Relaxed structures from a DFT study of the etch step *TiCl + *Cl → TiCl2(g) (the Ti is an adatom, and takes Cl from the terrace) on Ti(0001) with 3.4 Cl per nm² on its terrace

They can include metastable forms and reference structures, such as a clean host or a free molecule. Learned potentials proposed many of the starting structures, and made any amorphous part.

A slab (Cl5Ti65, net moment 11.3 μB), relaxed in r2SCAN+rVV10 with the first 32 atoms held:
70
Lattice="11.7103 0 0 -5.8552 10.1414 0 0 0 22.5" pbc="T T F"
Ti 0 1.69 6
Ti 2.928 1.69 6
Ti 5.855 1.69 6
Ti 8.783 1.69 6
Ti -1.464 4.226 6
Ti 1.464 4.226 6
Ti 4.391 4.226 6
Ti 7.319 4.226 6
Ti -2.928 6.761 6
Ti 0 6.761 6
Ti 2.928 6.761 6
Ti 5.855 6.761 6
Ti -4.391 9.296 6
Ti -1.464 9.296 6
Ti 1.464 9.296 6
Ti 4.391 9.296 6
Ti 1.464 0.845 8.313
Ti 4.391 0.845 8.313
Ti 7.319 0.845 8.313
Ti 10.246 0.845 8.313
Ti 0 3.381 8.313
Ti 2.928 3.381 8.313
Ti 5.855 3.381 8.313
Ti 8.783 3.381 8.313
Ti -1.464 5.916 8.313
Ti 1.464 5.916 8.313
Ti 4.391 5.916 8.313
Ti 7.319 5.916 8.313
Ti -2.928 8.451 8.313
Ti 0 8.451 8.313
Ti 2.928 8.451 8.313
Ti 5.855 8.451 8.313
Ti 4.391 4.119 10.602
Ti 2.843 6.843 10.606
Ti 5.946 6.802 10.65
Ti 2.917 1.717 10.726
Ti 0.004 6.733 10.717
Ti -0.037 1.687 10.776
Ti 5.895 1.713 10.753
Ti 8.802 1.668 10.77
Ti -1.449 4.223 10.76
Ti 1.519 4.247 10.777
Ti 7.281 4.26 10.81
Ti -2.925 6.749 10.82
Ti -4.398 9.296 10.787
Ti -1.475 9.297 10.782
Ti 1.462 9.323 10.843
Ti 4.395 9.262 10.844
Ti 4.373 5.903 12.562
Ti 1.499 0.898 12.899
Ti -1.401 5.899 12.93
Ti 4.403 0.899 12.961
Ti 7.304 0.939 12.984
Ti 0.078 3.41 12.982
Ti 3.008 3.446 13.001
Ti 8.789 3.371 12.959
Ti 5.741 3.466 12.98
Ti 1.564 5.957 12.975
Ti -0.045 8.347 12.981
Ti 2.94 8.305 13.042
Ti 5.853 8.337 13.031
Ti -2.919 8.481 13.017
Ti 10.243 0.857 13.077
Ti 7.223 5.952 13.055
Cl -2.892 5.11 14.779
Ti 3.925 5.67 14.829
Cl -1.409 9.339 14.833
Cl -5.638 10.096 14.782
Cl 2.739 10.06 14.808
Cl 1.673 4.356 14.959

A slab (Cl5Ti65, net moment 11.4 μB), relaxed in r2SCAN+rVV10 with the first 32 atoms held:
70
Lattice="11.7103 0 0 -5.8552 10.1414 0 0 0 22.5" pbc="T T F"
Ti 0 1.69 6
Ti 2.928 1.69 6
Ti 5.855 1.69 6
Ti 8.783 1.69 6
Ti -1.464 4.226 6
Ti 1.464 4.226 6
Ti 4.391 4.226 6
Ti 7.319 4.226 6
Ti -2.928 6.761 6
Ti 0 6.761 6
Ti 2.928 6.761 6
Ti 5.855 6.761 6
Ti -4.391 9.296 6
Ti -1.464 9.296 6
Ti 1.464 9.296 6
Ti 4.391 9.296 6
Ti 1.464 0.845 8.313
Ti 4.391 0.845 8.313
Ti 7.319 0.845 8.313
Ti 10.246 0.845 8.313
Ti 0 3.381 8.313
Ti 2.928 3.381 8.313
Ti 5.855 3.381 8.313
Ti 8.783 3.381 8.313
Ti -1.464 5.916 8.313
Ti 1.464 5.916 8.313
Ti 4.391 5.916 8.313
Ti 7.319 5.916 8.313
Ti -2.928 8.451 8.313
Ti 0 8.451 8.313
Ti 2.928 8.451 8.313
Ti 5.855 8.451 8.313
Ti 2.956 1.583 10.649
Ti 1.334 4.239 10.585
Ti 4.496 4.305 10.592
Ti -0.01 6.747 10.731
Ti 1.501 9.252 10.679
Ti 4.363 9.31 10.735
Ti 0.049 1.696 10.801
Ti 5.787 1.726 10.784
Ti 8.785 1.736 10.806
Ti -1.488 4.184 10.805
Ti 7.342 4.2 10.763
Ti 2.909 6.698 10.764
Ti 5.812 6.793 10.8
Ti -4.402 9.279 10.795
Ti -1.448 9.351 10.843
Ti -2.913 6.803 10.855
Ti 2.924 3.415 12.521
Ti 7.265 0.716 12.895
Ti 1.475 5.78 12.942
Ti 0.081 8.438 12.874
Ti 10.248 0.811 12.979
Ti 1.561 0.921 12.975
Ti 0.115 3.409 13.025
Ti 8.746 3.433 13.042
Ti 5.708 3.456 12.99
Ti 4.324 5.812 12.994
Ti -1.421 5.881 12.989
Ti 7.257 5.867 12.976
Ti 2.948 8.385 12.979
Ti 5.795 8.533 12.961
Ti 4.387 0.988 13.144
Ti -2.935 8.54 13.1
Cl 6.202 1.815 14.825
Cl -1.461 2.538 14.795
Ti 2.785 3.912 14.79
Cl 7.133 7.55 14.79
Cl -1.267 7.615 14.777
Cl 2.872 6.526 14.944

A slab (Cl5Ti65, net moment 11.2 μB), relaxed in r2SCAN+rVV10 with the first 32 atoms held:
70
Lattice="11.7103 0 0 -5.8552 10.1414 0 0 0 22.5" pbc="T T F"
Ti 0 1.69 6
Ti 2.928 1.69 6
Ti 5.855 1.69 6
Ti 8.783 1.69 6
Ti -1.464 4.226 6
Ti 1.464 4.226 6
Ti 4.391 4.226 6
Ti 7.319 4.226 6
Ti -2.928 6.761 6
Ti 0 6.761 6
Ti 2.928 6.761 6
Ti 5.855 6.761 6
Ti -4.391 9.296 6
Ti -1.464 9.296 6
Ti 1.464 9.296 6
Ti 4.391 9.296 6
Ti 1.464 0.845 8.313
Ti 4.391 0.845 8.313
Ti 7.319 0.845 8.313
Ti 10.246 0.845 8.313
Ti 0 3.381 8.313
Ti 2.928 3.381 8.313
Ti 5.855 3.381 8.313
Ti 8.783 3.381 8.313
Ti -1.464 5.916 8.313
Ti 1.464 5.916 8.313
Ti 4.391 5.916 8.313
Ti 7.319 5.916 8.313
Ti -2.928 8.451 8.313
Ti 0 8.451 8.313
Ti 2.928 8.451 8.313
Ti 5.855 8.451 8.313
Ti 4.271 4.282 10.617
Ti 7.402 4.261 10.552
Ti 5.869 1.557 10.667
Ti -0.031 1.688 10.709
Ti 2.926 6.783 10.743
Ti -4.428 9.265 10.703
Ti 3.004 1.72 10.797
Ti 8.744 1.72 10.795
Ti 1.466 4.155 10.83
Ti -1.459 4.259 10.807
Ti -0.011 6.745 10.845
Ti 5.863 6.711 10.761
Ti -2.873 6.751 10.772
Ti 1.532 9.321 10.774
Ti 4.403 9.256 10.819
Ti -1.505 9.352 10.793
Ti 5.867 3.408 12.526
Ti 1.456 0.822 12.922
Ti 8.635 3.435 12.943
Ti 7.314 5.793 12.92
Ti -3.003 8.464 12.894
Ti 0.014 8.532 12.937
Ti 10.263 0.845 12.971
Ti -0.062 3.282 12.963
Ti 4.409 5.842 12.984
Ti 1.556 5.875 12.988
Ti 2.894 8.379 13
Ti 5.914 8.364 13.006
Ti 7.259 0.905 13.053
Ti 4.446 0.976 13.115
Ti 3.113 3.384 13.071
Ti -1.491 5.894 13.126
Ti 6.044 3.941 14.782
Cl 0.159 4.918 14.81
Cl -1.515 7.845 14.77
Cl 2.936 10.113 14.802
Cl 2.777 1.653 14.881
Cl 5.913 6.522 14.926

A slab (Cl3Ti64, net moment 4.3 μB), relaxed in r2SCAN+rVV10 with the first 32 atoms held:
67
Lattice="11.7103 0 0 -5.8552 10.1414 0 0 0 22.5" pbc="T T F"
Ti 0 1.69 6
Ti 2.928 1.69 6
Ti 5.855 1.69 6
Ti 8.783 1.69 6
Ti -1.464 4.226 6
Ti 1.464 4.226 6
Ti 4.391 4.226 6
Ti 7.319 4.226 6
Ti -2.928 6.761 6
Ti 0 6.761 6
Ti 2.928 6.761 6
Ti 5.855 6.761 6
Ti -4.391 9.296 6
Ti -1.464 9.296 6
Ti 1.464 9.296 6
Ti 4.391 9.296 6
Ti 1.464 0.845 8.313
Ti 4.391 0.845 8.313
Ti 7.319 0.845 8.313
Ti 10.246 0.845 8.313
Ti 0 3.381 8.313
Ti 2.928 3.381 8.313
Ti 5.855 3.381 8.313
Ti 8.783 3.381 8.313
Ti -1.464 5.916 8.313
Ti 1.464 5.916 8.313
Ti 4.391 5.916 8.313
Ti 7.319 5.916 8.313
Ti -2.928 8.451 8.313
Ti 0 8.451 8.313
Ti 2.928 8.451 8.313
Ti 5.855 8.451 8.313
Ti -0.039 1.681 10.729
Ti 2.927 1.705 10.727
Ti 5.889 1.689 10.75
Ti 7.293 4.224 10.711
Ti 2.93 6.782 10.724
Ti 5.86 6.764 10.729
Ti -4.38 9.269 10.72
Ti 8.795 1.663 10.779
Ti 1.488 4.203 10.79
Ti 4.391 4.215 10.765
Ti -1.439 4.283 10.781
Ti -2.87 6.743 10.811
Ti -0.014 6.749 10.818
Ti -1.481 9.309 10.771
Ti 1.469 9.301 10.768
Ti 4.394 9.305 10.796
Ti 1.457 0.838 12.884
Ti 4.388 0.896 12.915
Ti 5.871 3.384 12.95
Ti 8.76 3.409 12.873
Ti 4.386 5.924 12.919
Ti 7.295 5.896 12.906
Ti 5.887 8.427 12.925
Ti 7.286 0.861 13.005
Ti 10.278 0.861 13.021
Ti -0.009 3.308 12.965
Ti 2.972 3.344 12.965
Ti 1.533 5.924 12.967
Ti 2.923 8.41 12.986
Ti -2.985 8.478 12.985
Ti -0.004 8.494 12.969
Ti -1.464 5.902 13.139
Cl 0.186 4.927 14.809
Cl -1.501 7.797 14.827
Cl 2.91 10.124 14.808

A slab (Cl3Ti64, net moment 4.3 μB), relaxed in r2SCAN+rVV10 with the first 32 atoms held:
67
Lattice="11.7103 0 0 -5.8552 10.1414 0 0 0 22.5" pbc="T T F"
Ti 0 1.69 6
Ti 2.928 1.69 6
Ti 5.855 1.69 6
Ti 8.783 1.69 6
Ti -1.464 4.226 6
Ti 1.464 4.226 6
Ti 4.391 4.226 6
Ti 7.319 4.226 6
Ti -2.928 6.761 6
Ti 0 6.761 6
Ti 2.928 6.761 6
Ti 5.855 6.761 6
Ti -4.391 9.296 6
Ti -1.464 9.296 6
Ti 1.464 9.296 6
Ti 4.391 9.296 6
Ti 1.464 0.845 8.313
Ti 4.391 0.845 8.313
Ti 7.319 0.845 8.313
Ti 10.246 0.845 8.313
Ti 0 3.381 8.313
Ti 2.928 3.381 8.313
Ti 5.855 3.381 8.313
Ti 8.783 3.381 8.313
Ti -1.464 5.916 8.313
Ti 1.464 5.916 8.313
Ti 4.391 5.916 8.313
Ti 7.319 5.916 8.313
Ti -2.928 8.451 8.313
Ti 0 8.451 8.313
Ti 2.928 8.451 8.313
Ti 5.855 8.451 8.313
Ti 0.038 1.695 10.715
Ti 1.449 4.235 10.728
Ti 4.417 4.247 10.725
Ti 0 6.742 10.728
Ti -2.904 6.791 10.715
Ti 1.495 9.307 10.724
Ti 2.933 1.665 10.781
Ti 5.821 1.672 10.791
Ti 8.763 1.723 10.777
Ti -1.5 4.206 10.771
Ti 7.337 4.191 10.776
Ti 2.917 6.755 10.813
Ti 5.83 6.772 10.763
Ti -4.418 9.281 10.798
Ti -1.482 9.313 10.782
Ti 4.387 9.27 10.762
Ti 10.283 0.862 12.867
Ti -0.004 3.376 12.927
Ti 2.93 3.417 12.886
Ti -1.47 5.917 12.929
Ti 1.408 5.884 12.945
Ti 7.352 5.938 12.866
Ti 0.033 8.434 12.887
Ti 4.385 0.841 13.032
Ti 7.318 0.804 12.976
Ti 1.425 0.87 12.992
Ti 5.82 3.401 12.977
Ti 4.398 5.864 13.001
Ti -2.927 8.406 12.991
Ti 5.839 8.443 13.013
Ti 2.886 8.483 13.001
Ti 8.813 3.398 13.056
Cl 7.275 2.509 14.806
Cl 4.352 7.583 14.816
Cl -2.982 10.11 14.817

A slab (Cl3Ti64, net moment 3.8 μB), relaxed in r2SCAN+rVV10 with the first 32 atoms held:
67
Lattice="11.7103 0 0 -5.8552 10.1414 0 0 0 22.5" pbc="T T F"
Ti 0 1.69 6
Ti 2.928 1.69 6
Ti 5.855 1.69 6
Ti 8.783 1.69 6
Ti -1.464 4.226 6
Ti 1.464 4.226 6
Ti 4.391 4.226 6
Ti 7.319 4.226 6
Ti -2.928 6.761 6
Ti 0 6.761 6
Ti 2.928 6.761 6
Ti 5.855 6.761 6
Ti -4.391 9.296 6
Ti -1.464 9.296 6
Ti 1.464 9.296 6
Ti 4.391 9.296 6
Ti 1.464 0.845 8.313
Ti 4.391 0.845 8.313
Ti 7.319 0.845 8.313
Ti 10.246 0.845 8.313
Ti 0 3.381 8.313
Ti 2.928 3.381 8.313
Ti 5.855 3.381 8.313
Ti 8.783 3.381 8.313
Ti -1.464 5.916 8.313
Ti 1.464 5.916 8.313
Ti 4.391 5.916 8.313
Ti 7.319 5.916 8.313
Ti -2.928 8.451 8.313
Ti 0 8.451 8.313
Ti 2.928 8.451 8.313
Ti 5.855 8.451 8.313
Ti 2.893 1.709 10.743
Ti 5.878 1.693 10.741
Ti -1.478 4.232 10.729
Ti 5.849 6.763 10.747
Ti -1.456 9.271 10.741
Ti 0.006 1.659 10.754
Ti 8.784 1.689 10.761
Ti 1.491 4.235 10.754
Ti 4.386 4.213 10.8
Ti 7.317 4.237 10.757
Ti -2.939 6.757 10.758
Ti 0.004 6.759 10.762
Ti 2.923 6.764 10.784
Ti -4.384 9.307 10.8
Ti 1.441 9.307 10.783
Ti 4.385 9.298 10.785
Ti 4.38 0.851 12.873
Ti -0.018 3.39 12.869
Ti 5.894 3.353 12.944
Ti 8.782 3.391 12.944
Ti -1.473 5.91 12.943
Ti -2.887 8.43 12.945
Ti 1.496 0.871 13.015
Ti 7.333 0.867 13.021
Ti 10.237 0.896 12.977
Ti 2.922 3.338 13.014
Ti 1.416 5.897 12.978
Ti 4.425 5.936 12.99
Ti 7.31 5.919 12.951
Ti -0.015 8.428 13.023
Ti 5.853 8.411 12.99
Ti 2.897 8.466 12.985
Cl 2.923 5.098 14.799
Cl 5.825 10.13 14.799
Cl 1.461 9.298 14.863

A slab (Cl5Ti65, net moment 8.1 μB), relaxed in r2SCAN+rVV10 with the first 32 atoms held:
70
Lattice="11.7103 0 0 -5.8552 10.1414 0 0 0 22.5" pbc="T T F"
Ti 0 1.69 6
Ti 2.928 1.69 6
Ti 5.855 1.69 6
Ti 8.783 1.69 6
Ti -1.464 4.226 6
Ti 1.464 4.226 6
Ti 4.391 4.226 6
Ti 7.319 4.226 6
Ti -2.928 6.761 6
Ti 0 6.761 6
Ti 2.928 6.761 6
Ti 5.855 6.761 6
Ti -4.391 9.296 6
Ti -1.464 9.296 6
Ti 1.464 9.296 6
Ti 4.391 9.296 6
Ti 1.464 0.845 8.313
Ti 4.391 0.845 8.313
Ti 7.319 0.845 8.313
Ti 10.246 0.845 8.313
Ti 0 3.381 8.313
Ti 2.928 3.381 8.313
Ti 5.855 3.381 8.313
Ti 8.783 3.381 8.313
Ti -1.464 5.916 8.313
Ti 1.464 5.916 8.313
Ti 4.391 5.916 8.313
Ti 7.319 5.916 8.313
Ti -2.928 8.451 8.313
Ti 0 8.451 8.313
Ti 2.928 8.451 8.313
Ti 5.855 8.451 8.313
Ti 2.946 1.514 10.601
Ti 1.32 4.318 10.626
Ti 4.539 4.283 10.589
Ti 8.788 1.704 10.692
Ti 1.472 9.297 10.696
Ti 5.788 1.721 10.812
Ti 0.111 1.766 10.778
Ti -1.457 4.165 10.829
Ti 7.322 4.183 10.8
Ti 2.897 6.636 10.794
Ti -2.929 6.741 10.754
Ti 0.045 6.797 10.774
Ti 5.814 6.829 10.797
Ti -4.503 9.3 10.79
Ti -1.415 9.322 10.754
Ti 4.404 9.271 10.819
Ti 2.928 3.371 12.432
Ti 7.358 0.825 12.871
Ti 10.249 0.924 12.904
Ti -1.449 5.965 12.949
Ti 2.842 8.401 12.93
Ti -2.928 8.5 12.861
Ti 0.024 8.488 12.931
Ti 1.588 0.922 13.012
Ti 8.764 3.308 12.983
Ti 4.36 5.758 12.983
Ti 7.269 5.923 12.956
Ti 4.328 0.922 13.112
Ti 0.14 3.391 13.098
Ti 5.719 3.38 13.082
Ti 1.417 5.789 13.124
Ti 5.845 8.44 13.139
Cl 0 0.246 14.794
Ti 2.992 3.333 14.755
Cl -2.922 5.068 14.762
Cl 4.163 7.45 14.798
Cl 5.05 2.167 15.265
Cl 0.93 4.481 15.316

A slab (Cl5Ti65, net moment 8.1 μB), relaxed in r2SCAN+rVV10 with the first 32 atoms held:
70
Lattice="11.7103 0 0 -5.8552 10.1414 0 0 0 22.5" pbc="T T F"
Ti 0 1.69 6
Ti 2.928 1.69 6
Ti 5.855 1.69 6
Ti 8.783 1.69 6
Ti -1.464 4.226 6
Ti 1.464 4.226 6
Ti 4.391 4.226 6
Ti 7.319 4.226 6
Ti -2.928 6.761 6
Ti 0 6.761 6
Ti 2.928 6.761 6
Ti 5.855 6.761 6
Ti -4.391 9.296 6
Ti -1.464 9.296 6
Ti 1.464 9.296 6
Ti 4.391 9.296 6
Ti 1.464 0.845 8.313
Ti 4.391 0.845 8.313
Ti 7.319 0.845 8.313
Ti 10.246 0.845 8.313
Ti 0 3.381 8.313
Ti 2.928 3.381 8.313
Ti 5.855 3.381 8.313
Ti 8.783 3.381 8.313
Ti -1.464 5.916 8.313
Ti 1.464 5.916 8.313
Ti 4.391 5.916 8.313
Ti 7.319 5.916 8.313
Ti -2.928 8.451 8.313
Ti 0 8.451 8.313
Ti 2.928 8.451 8.313
Ti 5.855 8.451 8.313
Ti 5.853 1.501 10.602
Ti 4.233 4.269 10.598
Ti 7.453 4.32 10.601
Ti -0.026 1.723 10.687
Ti 5.864 6.646 10.746
Ti 3.016 1.716 10.827
Ti 8.685 1.758 10.753
Ti 1.473 4.149 10.823
Ti -1.453 4.206 10.839
Ti 0.012 6.724 10.779
Ti -2.943 6.799 10.815
Ti 2.958 6.803 10.77
Ti -4.402 9.267 10.758
Ti -1.537 9.315 10.751
Ti 1.563 9.32 10.789
Ti 4.406 9.273 10.812
Ti 5.866 3.377 12.413
Ti -0.011 8.502 12.848
Ti 1.387 0.87 12.912
Ti 10.226 0.92 12.892
Ti 0.017 3.322 13.001
Ti 8.657 3.382 13.035
Ti 4.448 5.791 12.962
Ti 1.548 5.905 12.977
Ti -1.466 5.976 13.027
Ti 5.905 8.303 12.977
Ti 2.946 8.398 13.05
Ti -2.915 8.49 13.029
Ti 7.263 0.941 13.054
Ti 4.534 0.952 13.091
Ti 3.079 3.366 13.128
Ti 7.301 5.83 13.057
Ti 5.88 3.378 14.739
Cl 8.851 0.03 14.79
Cl 0.029 5.071 14.802
Cl -4.438 9.385 14.815
Cl 7.975 4.552 15.216
Cl 3.831 2.189 15.28

A slab (Cl5Ti65, net moment 8.2 μB), relaxed in r2SCAN+rVV10 with the first 32 atoms held:
70
Lattice="11.7103 0 0 -5.8552 10.1414 0 0 0 22.5" pbc="T T F"
Ti 0 1.69 6
Ti 2.928 1.69 6
Ti 5.855 1.69 6
Ti 8.783 1.69 6
Ti -1.464 4.226 6
Ti 1.464 4.226 6
Ti 4.391 4.226 6
Ti 7.319 4.226 6
Ti -2.928 6.761 6
Ti 0 6.761 6
Ti 2.928 6.761 6
Ti 5.855 6.761 6
Ti -4.391 9.296 6
Ti -1.464 9.296 6
Ti 1.464 9.296 6
Ti 4.391 9.296 6
Ti 1.464 0.845 8.313
Ti 4.391 0.845 8.313
Ti 7.319 0.845 8.313
Ti 10.246 0.845 8.313
Ti 0 3.381 8.313
Ti 2.928 3.381 8.313
Ti 5.855 3.381 8.313
Ti 8.783 3.381 8.313
Ti -1.464 5.916 8.313
Ti 1.464 5.916 8.313
Ti 4.391 5.916 8.313
Ti 7.319 5.916 8.313
Ti -2.928 8.451 8.313
Ti 0 8.451 8.313
Ti 2.928 8.451 8.313
Ti 5.855 8.451 8.313
Ti 2.951 1.533 10.588
Ti 4.54 4.284 10.588
Ti 8.761 1.685 10.697
Ti 1.302 4.319 10.651
Ti 1.457 9.318 10.697
Ti 5.802 1.721 10.819
Ti 0.1 1.783 10.796
Ti -1.46 4.136 10.765
Ti 7.322 4.203 10.752
Ti 2.898 6.628 10.796
Ti -2.943 6.77 10.765
Ti 0.079 6.802 10.767
Ti 5.816 6.838 10.843
Ti -4.477 9.291 10.843
Ti -1.443 9.306 10.753
Ti 4.428 9.275 10.812
Ti 2.924 3.382 12.433
Ti -1.44 5.902 12.831
Ti 7.35 0.828 12.915
Ti 10.226 0.934 12.902
Ti 8.758 3.355 12.918
Ti 2.84 8.424 12.901
Ti 0.009 8.486 12.919
Ti 1.577 0.964 12.988
Ti 4.345 5.758 12.988
Ti 7.298 5.861 12.971
Ti -2.89 8.496 12.971
Ti 4.32 0.914 13.066
Ti 5.76 3.408 13.066
Ti 0.089 3.453 13.163
Ti 1.446 5.803 13.164
Ti 5.815 8.475 13.213
Ti 3.042 3.315 14.745
Cl -0.022 0.376 14.803
Cl 4.055 7.437 14.802
Cl -4.182 7.485 14.822
Cl 5.104 2.125 15.212
Cl 1.009 4.488 15.36
